Relaxed point defects in TbBi2O4Cl (P4/mmm)

Each is one defect in a periodic cell, named by the atoms that it adds and removes. Nearby atoms may have rearranged, and its site needn't be the most stable one. Unless it was free, the lattice is the bulk crystal's, which may come from another functional.

N in place of one O atom (Bi16Cl8NO31Tb8, charge +3), loosely relaxed in r2SCAN:
64
Lattice="-7.7347 -7.7347 0 7.7347 -7.7347 0 0 -7.7347 8.989" pbc="T T T"
Tb 3.847 -11.596 0.011
O -6.066 -7.491 1.237
O 1.9 -7.741 1.346
O 5.81 -7.645 1.312
O 0.071 -1.926 1.347
O -1.863 -11.742 1.383
O 3.847 -9.661 1.4
O -3.967 -9.647 1.388
O -0.041 -9.638 1.376
O -1.96 -7.74 1.396
O -0.028 -5.816 1.351
O 3.776 -5.82 1.428
O 1.905 -3.957 1.422
O -1.937 -3.851 1.397
O 1.842 -11.616 1.481
O -3.886 -5.801 1.512
N 0.937 -14.363 1.782
Bi -1.95 -9.67 2.49
Bi 5.809 -9.652 2.47
Bi 1.885 -9.58 2.51
Bi 1.85 -5.879 2.542
Bi -1.874 -5.822 2.523
Bi -2.176 -13.584 2.573
Bi -5.838 -9.936 2.587
Bi 2.353 -13.064 2.992
Cl 0.155 -15.294 4.2
Cl -3.855 -15.391 4.43
Cl -3.933 -11.645 4.397
Cl -7.669 -11.525 4.412
Cl 0.014 -11.578 4.46
Cl -0.038 -7.766 4.471
Cl -3.845 -7.697 4.47
Cl 4.109 -11.351 4.593
Bi -2.015 -9.732 6.4
Bi -1.946 -17.36 6.453
Bi 1.938 -17.383 6.467
Bi -1.966 -13.519 6.477
Bi 1.932 -13.514 6.505
Bi 5.792 -13.517 6.517
Bi 1.935 -9.686 6.48
Bi -5.856 -13.555 6.586
O 5.728 -15.529 7.483
O -0.007 -13.516 7.546
O -0.076 -9.743 7.496
O -1.92 -19.262 7.576
O 1.903 -19.318 7.616
O -3.837 -17.377 7.588
O 0.014 -17.356 7.58
O 3.831 -17.427 7.596
O -1.954 -15.42 7.612
O 1.935 -15.435 7.567
O -3.922 -13.547 7.636
O 3.905 -13.507 7.622
O -1.997 -11.633 7.603
O 1.951 -11.574 7.639
O -5.839 -15.533 7.66
O -0.057 -21.281 7.813
Tb -0.165 -7.906 8.795
Tb -0.019 -19.194 8.909
Tb -3.806 -15.473 8.95
Tb -3.858 -19.327 8.973
Tb 3.837 -15.483 8.953
Tb -0.018 -15.444 8.956
Tb -0.034 -11.626 8.958

N in place of one O atom (Bi16Cl8NO31Tb8, charge +2, atomic moments summing to 0.7 μB), loosely relaxed in r2SCAN:
64
Lattice="-7.7347 -7.7347 0 7.7347 -7.7347 0 0 -7.7347 8.989" pbc="T T T"
O -5.844 -7.751 1.307
O 5.825 -7.602 1.33
O -1.822 -11.776 1.387
O -3.902 -9.693 1.387
O -0.04 -9.631 1.366
O 3.855 -9.634 1.392
O -1.969 -7.732 1.4
O 1.898 -7.716 1.36
O -0.04 -5.8 1.353
O 3.77 -5.791 1.442
O 1.89 -3.9 1.402
O -1.955 -3.85 1.408
O -0.012 -1.934 1.354
O 1.848 -11.582 1.462
O -3.877 -5.783 1.475
N 1.032 -14.463 1.587
Bi -5.846 -9.811 2.534
Bi -1.946 -9.667 2.488
Bi 1.893 -9.575 2.504
Bi 5.806 -9.645 2.485
Bi -1.903 -5.804 2.52
Bi 1.836 -5.823 2.534
Bi -2.178 -13.573 2.588
Bi 2.26 -13.16 2.871
Cl -3.899 -15.385 4.45
Cl -3.922 -11.631 4.407
Cl -7.707 -11.536 4.433
Cl -0.001 -11.6 4.463
Cl -0.04 -7.755 4.464
Cl -3.854 -7.732 4.467
Cl 0.021 -15.43 4.55
Cl 4.061 -11.386 4.573
Bi -1.994 -9.713 6.424
Bi -1.951 -17.353 6.454
Bi 1.928 -17.363 6.462
Bi -5.842 -13.531 6.549
Bi -1.958 -13.524 6.482
Bi 1.92 -13.524 6.497
Bi 5.798 -13.51 6.519
Bi 1.937 -9.687 6.467
O 5.765 -15.518 7.519
O -0.04 -9.738 7.509
O -1.931 -19.264 7.583
O 1.912 -19.302 7.613
O -3.867 -17.373 7.593
O 0.003 -17.36 7.582
O 3.842 -17.402 7.595
O -5.838 -15.496 7.578
O -1.96 -15.425 7.613
O 1.934 -15.436 7.589
O -3.92 -13.534 7.629
O -0.012 -13.511 7.56
O 3.903 -13.52 7.621
O -1.99 -11.614 7.608
O 1.954 -11.594 7.623
O -0.054 -21.258 7.761
Tb -0.095 -7.869 8.824
Tb -0.008 -19.204 8.899
Tb 3.848 -19.316 8.986
Tb -3.848 -15.466 8.958
Tb 3.848 -15.468 8.958
Tb -0.027 -15.439 8.963
Tb -0.035 -11.61 8.96
Tb 3.869 -11.591 8.965

Pb in place of one Bi atom (Bi15Cl8O32PbTb8, charge +1), loosely relaxed in r2SCAN:
64
Lattice="-7.7347 -7.7347 0 7.7347 -7.7347 0 0 -7.7347 8.989" pbc="T T T"
Tb 0.004 -7.731 0
Tb 3.862 -7.731 0.006
Tb 0.005 -3.873 0.001
Tb 3.862 -3.873 0.007
O -0.025 -13.537 1.381
O -1.938 -11.602 1.397
O 1.927 -11.583 1.388
O -3.867 -9.67 1.398
O 0.002 -9.666 1.391
O 3.864 -9.67 1.399
O -5.805 -7.759 1.385
O -1.934 -7.734 1.396
O 1.932 -7.731 1.394
O 5.796 -7.738 1.397
O -3.853 -5.803 1.392
O 0.005 -5.802 1.394
O 3.86 -5.803 1.395
O -1.934 -3.871 1.396
O 1.932 -3.874 1.394
O 0.001 -1.938 1.393
Pb 1.921 -13.539 2.368
Bi -1.96 -13.536 2.517
Bi -5.799 -9.698 2.52
Bi -1.931 -9.666 2.501
Bi 5.802 -9.675 2.499
Bi 1.934 -9.644 2.523
Bi -1.907 -5.804 2.52
Bi 1.935 -5.802 2.519
Cl 3.782 -15.385 4.412
Cl 0.121 -15.344 4.378
Cl 0.108 -11.716 4.392
Cl 3.78 -11.687 4.416
Cl -0.004 -19.327 4.501
Cl -3.858 -15.465 4.508
Cl -3.86 -11.607 4.51
Cl -0.004 -7.742 4.503
Bi -1.941 -17.403 6.481
Bi 1.93 -17.399 6.49
Bi -5.808 -13.537 6.536
Bi -1.934 -13.536 6.493
Bi 1.934 -13.536 6.494
Bi 5.791 -13.537 6.492
Bi -1.942 -9.668 6.482
Bi 1.929 -9.673 6.492
O -0.013 -21.27 7.629
O -1.941 -19.327 7.591
O 1.931 -19.329 7.63
O -3.863 -17.405 7.595
O -0.008 -17.397 7.587
O 3.871 -17.402 7.596
O -5.803 -15.478 7.63
O -1.931 -15.474 7.595
O 1.934 -15.478 7.603
O 5.794 -15.478 7.591
O -3.865 -13.536 7.63
O -0.006 -13.536 7.599
O 3.874 -13.536 7.607
O -1.932 -11.599 7.595
O 1.935 -11.595 7.603
O -0.009 -9.676 7.588
Tb -0.029 -19.312 8.98
Tb -3.845 -15.495 8.984
Tb -3.846 -11.578 8.986
Tb -0.029 -7.761 8.979
